Relaxed structures: P42/mnm TaO2(110) on Pm-3m SrTiO3(100)

4 cells of TaO2(110) on 5 of SrTiO3(100), with [001] along [011]; the film is strained by −1.4% and −3.3% in the plane and +1.2% along its normal. The learned potential PET-MAD placed the film on the substrate, for up to three pairs of terminations. DFT then relaxed up to 6 Å on each side of the interface, with the rest of the substrate held and the rest of the film rigid, and the same atoms of each slab alone.

The interface (139 O, 25 Sr, 32 Ta and 25 Ti atoms), relaxed in r2SCAN+rVV10:
221
Lattice="3.902 3.902 0 -11.7059 7.804 0 0 0 46.08" pbc="T T F"
O -1.954 1.948 6.583
O 1.948 1.948 6.583
O -5.856 5.85 6.583
O -1.954 5.85 6.583
O -5.856 9.752 6.583
Sr -3.898 3.904 6.792
Sr 0.004 3.904 6.792
Sr -11.702 7.806 6.792
Sr -7.8 7.806 6.792
Sr -3.898 7.806 6.792
O -0.001 1.949 8.529
Ti -1.95 1.952 8.484
Ti 1.952 1.952 8.484
O -1.952 3.9 8.528
O 1.95 3.9 8.528
O -7.805 5.851 8.529
Ti -5.852 5.854 8.484
O -3.903 5.851 8.529
Ti -1.95 5.854 8.484
O -0.001 5.851 8.529
O -9.756 7.802 8.528
O -5.854 7.802 8.528
O -1.952 7.802 8.528
O -7.805 9.753 8.529
Ti -5.852 9.756 8.484
Sr 0.002 0.001 10.537
O -1.952 1.949 10.495
O 1.95 1.949 10.495
Sr -3.9 3.903 10.537
Sr 0.002 3.903 10.537
O -5.854 5.851 10.495
O -1.952 5.851 10.495
Sr -7.802 7.805 10.537
Sr -3.9 7.805 10.537
O -5.854 9.753 10.495
Ti -1.951 1.951 12.43
O 0 1.951 12.43
Ti 1.951 1.951 12.43
O -5.853 3.902 12.43
O -1.951 3.902 12.43
O 1.951 3.902 12.43
O -7.804 5.853 12.43
Ti -5.853 5.853 12.43
O -3.902 5.853 12.43
Ti -1.951 5.853 12.43
O 0 5.853 12.43
O -9.755 7.804 12.43
O -5.853 7.804 12.43
O -7.804 9.755 12.43
Ti -5.853 9.755 12.43
Sr 0 0 14.381
O -1.951 1.951 14.381
O 1.951 1.951 14.381
Sr -3.902 3.902 14.381
Sr 0 3.902 14.381
O -5.853 5.853 14.381
O -1.951 5.853 14.381
Sr -7.804 7.804 14.381
Sr -3.902 7.804 14.381
O -5.853 9.755 14.381
Ti -1.951 1.951 16.332
O 0 1.951 16.332
Ti 1.951 1.951 16.332
O -5.853 3.902 16.332
O -1.951 3.902 16.332
O 1.951 3.902 16.332
O -7.804 5.853 16.332
Ti -5.853 5.853 16.332
O -3.902 5.853 16.332
Ti -1.951 5.853 16.332
O 0 5.853 16.332
O -9.755 7.804 16.332
O -5.853 7.804 16.332
O -7.804 9.755 16.332
Ti -5.853 9.755 16.332
Sr 0 0 18.283
O -1.951 1.951 18.283
O 1.951 1.951 18.283
Sr -3.902 3.902 18.283
Sr 0 3.902 18.283
O -5.853 5.853 18.283
O -1.951 5.853 18.283
Sr -7.804 7.804 18.283
Sr -3.902 7.804 18.283
O -5.853 9.755 18.283
O -3.905 5.846 20.116
Ti -1.923 1.933 20.205
O -0.008 1.954 20.188
Ti 1.938 1.961 20.235
O -5.84 3.902 20.206
O 1.938 3.915 20.2
O -7.77 5.843 20.225
Ti -5.845 5.858 20.154
Ti -1.981 5.874 20.236
O -5.859 7.785 20.206
Ti -5.856 9.75 20.229
O -1.943 3.881 20.308
O -9.757 7.834 20.271
O -7.83 9.762 20.289
O 0.009 5.858 20.374
Sr -3.901 3.957 22.02
Sr 0.014 3.893 22.079
Sr -7.808 7.766 22.077
Sr -3.935 7.833 22.097
O -5.756 9.707 22.082
Sr -7.782 11.681 22.106
O -5.64 5.807 22.22
O -2.262 5.931 22.188
O 1.742 2.152 22.344
O -1.667 1.758 22.422
O 0.024 5.883 23.652
O -7.772 9.781 23.718
O -1.875 4.006 23.773
O -9.855 7.757 23.774
O -5.863 7.801 23.939
O -7.847 5.885 23.998
Ti -6.077 5.863 24.029
Ti -1.706 5.964 24.075
O -2.093 7.758 24.08
Ti -5.906 9.649 24.055
Ti -2.119 2.297 24.211
Ti -9.477 9.428 24.212
O -1.074 1.223 25.354
O 1.263 2.721 25.406
O -4.94 5.905 25.531
O -3.088 3.096 25.881
O -1.621 5.477 25.934
O -8.494 8.565 25.883
O -6.109 10.068 25.916
O -7.625 5.815 27.107
Ta -0.867 0.969 27.25
Ta 1.072 2.836 27.314
Ta -5.578 5.86 27.309
Ta -9.052 7.275 27.32
O -1.849 7.712 27.295
O -5.795 7.885 27.335
Ta -7.288 9.204 27.328
Ta -2.389 4.279 27.366
O 0.943 4.84 27.383
Ta -0.367 6.334 27.362
O -10.586 8.556 27.441
O -0.903 3.023 27.526
O -8.57 10.688 27.52
Ta -3.82 7.744 27.691
O -3.562 5.782 27.792
O -1.282 5.312 28.923
O -8.159 8.223 28.931
O -6.143 10.161 28.882
O -3.342 3.292 28.959
O -0.958 1.023 29.349
O 1.131 2.82 29.4
O -5.765 5.843 29.363
O -3.896 7.916 29.512
Ta -1.38 5.291 30.843
Ta -6.198 10.281 30.821
Ta 0.068 1.886 30.877
Ta -3.266 3.46 30.912
Ta 2.058 3.894 30.912
O -3.371 5.528 30.905
Ta -8.21 8.216 30.909
O -8.252 10.272 30.908
Ta -6.63 4.889 30.968
O 0.676 5.293 30.977
Ta -4.879 6.78 30.972
O -1.441 7.326 30.97
O -6.154 8.258 30.982
O -1.259 3.294 31.077
O -8.118 6.176 31.058
O -10.203 8.388 31.075
O -0.874 0.951 32.483
O 1.077 2.902 32.483
O -5.752 5.828 32.483
O -3.801 7.779 32.483
O -3.309 3.387 32.946
O -1.358 5.338 32.946
O -8.187 8.265 32.946
O -6.236 10.216 32.946
Ta -2.339 4.365 34.424
Ta -0.388 6.316 34.424
Ta -9.167 7.291 34.424
Ta -7.216 9.242 34.424
Ta -0.872 0.953 34.514
Ta 1.079 2.904 34.514
Ta -5.75 5.831 34.514
Ta -3.799 7.782 34.514
O -0.953 2.987 34.62
O -5.669 3.798 34.6
O 0.998 4.938 34.62
O -3.718 5.749 34.6
O -7.781 5.914 34.62
O -5.83 7.865 34.62
O -10.546 8.675 34.6
O -8.595 10.627 34.6
O -3.318 3.397 36.005
O -1.367 5.348 36.005
O -8.195 8.274 36.005
O -6.244 10.225 36.005
O -0.855 0.934 36.68
O 1.096 2.885 36.68
O -5.733 5.812 36.68
O -3.782 7.763 36.68
Ta -3.301 3.374 37.843
Ta -1.35 5.325 37.843
Ta -8.178 8.251 37.843
Ta -6.227 10.202 37.843
Ta 0.12 1.904 38.201
Ta 2.071 3.855 38.201
Ta -6.708 4.831 38.201
Ta -4.757 6.782 38.201
O -1.335 3.358 38.325
O 0.616 5.309 38.325
O -8.164 6.284 38.325
O -6.213 8.235 38.325
O -3.309 5.334 38.362
O -1.358 7.285 38.362
O -10.138 8.26 38.362
O -8.187 10.211 38.362
O -0.872 0.946 39.505
O 1.079 2.897 39.505
O -5.75 5.824 39.505
O -3.799 7.775 39.505

The strained slab of P42/mnm TaO2(110) alone (64 O and 32 Ta atoms), relaxed in r2SCAN+rVV10:
96
Lattice="3.902 3.902 0 -11.7059 7.804 0 0 0 26.88" pbc="T T F"
O -3.499 3.603 6.614
O -1.18 5.138 6.614
O -8.234 8.303 6.628
O -6.209 10.195 6.627
O 1.088 4.931 7.769
O -1.864 7.716 7.78
O -5.747 7.76 7.823
O -10.643 8.784 7.848
O -0.894 2.892 7.913
Ta -2.341 4.372 7.932
O -7.761 5.9 7.864
O -3.78 5.853 7.908
Ta -0.391 6.324 7.913
O -8.619 10.66 7.854
Ta -9.227 7.353 7.961
Ta -7.164 9.191 7.954
Ta 1.12 2.974 8.266
Ta -5.794 5.775 8.272
Ta -3.775 7.837 8.344
Ta -0.911 0.909 8.35
O -3.344 3.405 9.484
O -1.327 5.328 9.485
O -8.194 8.286 9.49
O -6.245 10.206 9.489
O 1.051 2.91 10.104
O -5.704 5.839 10.106
O -0.862 0.957 10.176
O -3.823 7.762 10.168
O -8.091 6.206 11.442
O -1.506 7.377 11.504
O -10.27 8.378 11.522
Ta -3.37 3.349 11.581
O -1.327 3.318 11.58
O 0.743 5.25 11.564
O -3.363 5.427 11.622
Ta -1.308 5.384 11.579
Ta -8.239 8.22 11.619
O -6.172 8.201 11.605
O -8.237 10.278 11.561
Ta -6.191 10.266 11.623
Ta 0.102 1.997 11.731
Ta 2.05 3.812 11.729
Ta -6.695 4.893 11.735
Ta -4.798 6.777 11.726
O -0.875 0.957 13.221
O 1.076 2.908 13.221
O -5.753 5.835 13.221
O -3.801 7.786 13.221
O -3.31 3.394 13.685
O -1.359 5.345 13.685
O -8.187 8.271 13.685
O -6.237 10.223 13.685
Ta -2.339 4.372 15.163
Ta -0.388 6.323 15.163
Ta -9.168 7.298 15.163
Ta -7.217 9.249 15.163
Ta -0.873 0.96 15.252
Ta 1.078 2.911 15.252
O -5.669 3.805 15.338
Ta -5.75 5.837 15.252
O -3.718 5.756 15.338
Ta -3.8 7.788 15.252
O -10.547 8.682 15.338
O -8.596 10.633 15.338
O -0.953 2.994 15.359
O 0.998 4.945 15.359
O -7.782 5.921 15.359
O -5.831 7.872 15.359
O -3.319 3.404 16.743
O -1.368 5.355 16.743
O -8.196 8.281 16.743
O -6.245 10.232 16.743
O -0.856 0.941 17.418
O 1.095 2.892 17.418
O -5.733 5.819 17.418
O -3.782 7.77 17.418
Ta -3.302 3.381 18.582
Ta -1.351 5.332 18.582
Ta -8.179 8.258 18.582
Ta -6.228 10.209 18.582
Ta 0.12 1.911 18.939
Ta 2.071 3.862 18.939
Ta -6.709 4.837 18.939
Ta -4.758 6.788 18.939
O -1.336 3.365 19.063
O -3.31 5.341 19.1
O 0.615 5.316 19.063
O -8.164 6.291 19.063
O -1.359 7.292 19.1
O -6.213 8.242 19.063
O -10.138 8.267 19.1
O -8.187 10.218 19.1
O -0.873 0.953 20.244
O 1.078 2.904 20.244
O -5.75 5.831 20.244
O -3.799 7.782 20.244

The interface (139 O, 25 Sr, 32 Ta and 25 Ti atoms), relaxed in r2SCAN+rVV10:
221
Lattice="3.902 3.902 0 -11.7059 7.804 0 0 0 48" pbc="T T F"
O 0.046 1.979 7.382
O -5.815 3.936 7.376
O -1.913 3.936 7.376
O 1.989 3.936 7.376
O -7.758 5.881 7.382
O -3.856 5.881 7.382
O 0.046 5.881 7.382
O -9.717 7.838 7.376
O -5.815 7.838 7.376
O -7.758 9.783 7.382
Ti -2.012 1.905 7.47
Ti 1.89 1.905 7.47
Ti -5.914 5.807 7.47
Ti -2.012 5.807 7.47
Ti -5.914 9.709 7.47
Sr -3.937 3.886 9.21
Sr -0.035 3.886 9.21
Sr 3.867 3.886 9.21
Sr -7.839 7.788 9.21
Sr -3.937 7.788 9.21
O -1.932 1.957 9.31
O -5.834 5.859 9.31
O -1.932 5.859 9.31
O -9.736 9.761 9.31
O -5.834 9.761 9.31
Ti -1.994 1.948 11.278
Ti 1.908 1.948 11.278
O 0.022 1.952 11.26
O -5.825 3.902 11.261
O -1.923 3.903 11.261
O 1.979 3.903 11.261
Ti -5.896 5.85 11.278
Ti -1.994 5.85 11.278
O -7.782 5.854 11.26
O -3.88 5.854 11.26
O 0.022 5.854 11.26
O -9.727 7.804 11.261
O -5.825 7.804 11.261
O -7.782 9.755 11.26
Ti -5.896 9.752 11.278
Sr 0 0 13.2
O -1.951 1.951 13.2
O 1.951 1.951 13.2
Sr -3.902 3.902 13.2
Sr 0 3.902 13.2
O -5.853 5.853 13.2
O -1.951 5.853 13.2
Sr -7.804 7.804 13.2
Sr -3.902 7.804 13.2
O -5.853 9.755 13.2
Ti -1.951 1.951 15.151
O 0 1.951 15.151
Ti 1.951 1.951 15.151
O -5.853 3.902 15.151
O -1.951 3.902 15.151
O 1.951 3.902 15.151
O -7.804 5.853 15.151
Ti -5.853 5.853 15.151
O -3.902 5.853 15.151
Ti -1.951 5.853 15.151
O 0 5.853 15.151
O -9.755 7.804 15.151
O -5.853 7.804 15.151
O -7.804 9.755 15.151
Ti -5.853 9.755 15.151
Sr 0 0 17.102
O -1.951 1.951 17.102
O 1.951 1.951 17.102
Sr -3.902 3.902 17.102
Sr 0 3.902 17.102
O -5.853 5.853 17.102
O -1.951 5.853 17.102
Sr -7.804 7.804 17.102
Sr -3.902 7.804 17.102
O -5.853 9.755 17.102
Ti -1.951 1.951 19.053
O 0 1.951 19.053
Ti 1.951 1.951 19.053
O -5.853 3.902 19.053
O -1.951 3.902 19.053
O 1.951 3.902 19.053
O -7.804 5.853 19.053
Ti -5.853 5.853 19.053
O -3.902 5.853 19.053
Ti -1.951 5.853 19.053
O 0 5.853 19.053
O -9.755 7.804 19.053
O -5.853 7.804 19.053
O -7.804 9.755 19.053
Ti -5.853 9.755 19.053
Sr -0.009 0.009 20.948
O 1.95 1.948 20.971
O -1.982 1.978 20.992
Sr -3.893 3.892 20.981
Sr -0.013 3.915 20.976
O -1.925 5.827 20.997
O -5.872 5.863 20.991
Sr -7.798 7.8 20.961
Sr -3.89 7.791 20.962
O -5.84 9.743 20.967
O 0.016 1.952 22.881
Ti 1.941 1.962 22.945
O -5.854 3.913 22.9
O 1.946 3.883 22.886
O -3.915 5.849 22.893
O -9.755 7.824 22.902
O -7.829 9.757 22.895
Ti -1.938 1.94 23.036
Ti -5.83 5.831 22.988
O -7.789 5.853 22.985
O -5.846 7.786 22.964
Ti -5.849 9.756 22.965
O -1.951 3.903 23.072
Ti -1.962 5.863 23.053
O -0.003 5.855 23.076
Sr -7.768 11.678 24.631
Sr -7.811 7.837 24.702
Sr -3.942 7.833 24.689
Sr -3.898 3.898 24.798
Sr 0.036 3.874 24.781
O -5.951 9.807 24.778
O -1.758 1.758 24.861
O -2.143 6.029 24.899
O 1.903 1.982 24.982
O -5.754 5.761 24.987
O -1.761 3.79 26.84
O 0.121 5.784 26.84
O -8.718 6.893 26.942
O -6.472 8.445 26.954
O -4.147 4.226 28.046
O -7.164 11.11 28.046
O -1.266 1.362 28.067
O 0.596 3.401 28.09
O -2.285 6.238 28.102
O -4.178 8.204 28.076
O -8.989 9.153 28.142
Ta -2.693 2.754 28.196
Ta -0.877 4.842 28.232
Ta -5.685 9.658 28.202
O -6.269 6.262 28.253
Ta -7.628 7.707 28.334
Ta 0.734 1.425 28.453
Ta -4.277 6.186 28.48
Ta 2.561 3.288 28.558
Ta -6.103 4.313 28.57
O -1.784 3.784 29.759
O 0.163 5.766 29.756
O -8.686 6.751 29.796
O -6.592 8.678 29.796
O 0.674 1.345 30.308
O -4.179 6.239 30.329
O 2.616 3.331 30.389
O -6.126 4.23 30.403
O -1.689 1.7 31.779
Ta -1.82 3.735 31.845
O 0.255 3.724 31.848
O -3.855 3.905 31.832
O -1.827 5.792 31.848
Ta 0.224 5.79 31.848
O -6.631 6.631 31.799
O -4.53 8.596 31.796
O -6.813 10.666 31.787
Ta -8.666 6.683 31.87
Ta -6.587 8.699 31.876
O -8.636 8.764 31.851
Ta -0.247 0.427 31.96
Ta 1.621 2.303 31.951
Ta -5.178 5.332 31.959
Ta -3.234 7.143 31.965
O 0.673 1.36 33.462
O 2.624 3.311 33.462
O -6.156 4.286 33.462
O -4.205 6.237 33.462
O -1.762 3.796 33.926
O 0.189 5.748 33.926
O -8.591 6.723 33.926
O -6.64 8.674 33.926
Ta -2.743 2.823 35.404
Ta -0.792 4.774 35.404
Ta -7.62 7.7 35.404
Ta -5.669 9.652 35.404
Ta 0.675 1.362 35.493
Ta 2.626 3.313 35.493
Ta -6.154 4.289 35.493
Ta -4.203 6.24 35.493
O -1.357 1.446 35.6
O 0.594 3.397 35.6
O -4.122 4.207 35.579
O -2.171 6.158 35.579
O -6.234 6.323 35.6
O -4.283 8.274 35.6
O -8.999 9.085 35.579
O -7.048 11.036 35.579
O -1.771 3.806 36.984
O 0.18 5.757 36.984
O -8.6 6.733 36.984
O -6.649 8.684 36.984
O 0.692 1.344 37.659
O 2.643 3.295 37.659
O -6.137 4.27 37.659
O -4.186 6.221 37.659
Ta -1.754 3.783 38.823
Ta 0.197 5.734 38.823
Ta -8.582 6.71 38.823
Ta -6.631 8.661 38.823
Ta -0.284 0.362 39.18
Ta 1.667 2.313 39.18
Ta -5.161 5.24 39.18
Ta -3.21 7.191 39.18
O -1.739 1.816 39.304
O -3.713 3.792 39.341
O 0.212 3.767 39.304
O -1.762 5.743 39.341
O -6.617 6.693 39.304
O -4.666 8.645 39.304
O -8.591 8.669 39.341
O -6.64 10.62 39.341
O 0.675 1.356 40.485
O 2.626 3.307 40.485
O -6.154 4.282 40.485
O -4.203 6.233 40.485
